Relaxed structures from a DFT study of the aqueous equilibrium [Ag(CN)3]²⁻ + CN⁻ ⇌ [Ag(CN)4]³⁻; ligand, in any protonation state: cyanide

They can include metastable forms and fragments. Learned potentials proposed many of the starting structures.

A dissolved species (1 Ag, 4 C and 4 N atoms, charge -3, singlet), relaxed in B3LYP-D4 in a continuum of water:
9
pbc="F F F"
Ag -0.005 -0.003 0
C -2.049 0.28 0.919
N -3.111 0.43 1.397
C 1.433 1.489 0.901
N 2.182 2.264 1.367
C -0.125 0.325 -2.232
N -0.182 0.495 -3.393
C 0.735 -2.096 0.413
N 1.123 -3.183 0.628

A dissolved species with 12 outer waters (1 Ag, 4 C, 24 H, 4 N and 12 O atoms, charge -3, singlet), relaxed in B3LYP-D4 in a continuum of water:
45
pbc="F F F"
Ag -0.374 -0.733 0.83
C -2.476 -0.628 1.595
N -3.581 -0.563 1.985
C 0.803 1.063 1.5
N 1.422 2.026 1.757
C -0.381 -0.615 -1.418
N -0.35 -0.448 -2.58
C 0.625 -2.609 1.528
N 1.164 -3.582 1.904
O 2.046 4.238 0.051
H 1.868 3.481 0.654
H 2.939 4.074 -0.289
O -2.221 0.079 -4.758
H -1.771 -0.279 -5.537
H -1.602 -0.109 -4.021
O 0.325 6.456 -3.436
H 1.224 6.475 -3.796
H 0.284 5.619 -2.907
O 2.159 -6.062 0.721
H 1.815 -5.229 1.106
H 2.003 -6.722 1.415
O -5.55 1.355 2.815
H -6.208 0.851 3.317
H -4.886 0.682 2.542
O 3.013 3.636 3.492
H 2.464 3.092 2.883
H 3.187 4.449 2.995
O 0.756 -5.609 3.966
H 0.881 -4.922 3.278
H 1.639 -5.716 4.353
O 1.041 -1.321 -4.983
H 1.399 -0.496 -5.343
H 0.576 -1.041 -4.167
O 0.134 4.156 -1.966
H 0.337 3.391 -2.552
H 0.831 4.149 -1.269
O 0.678 2.047 -3.705
H 0.339 1.209 -3.326
H 0.154 2.174 -4.511
O -5.867 -2.201 2.564
H -5.096 -1.625 2.365
H -6.633 -1.616 2.472
O 3.823 -3.971 3.097
H 4.124 -4.791 2.677
H 2.941 -3.816 2.701
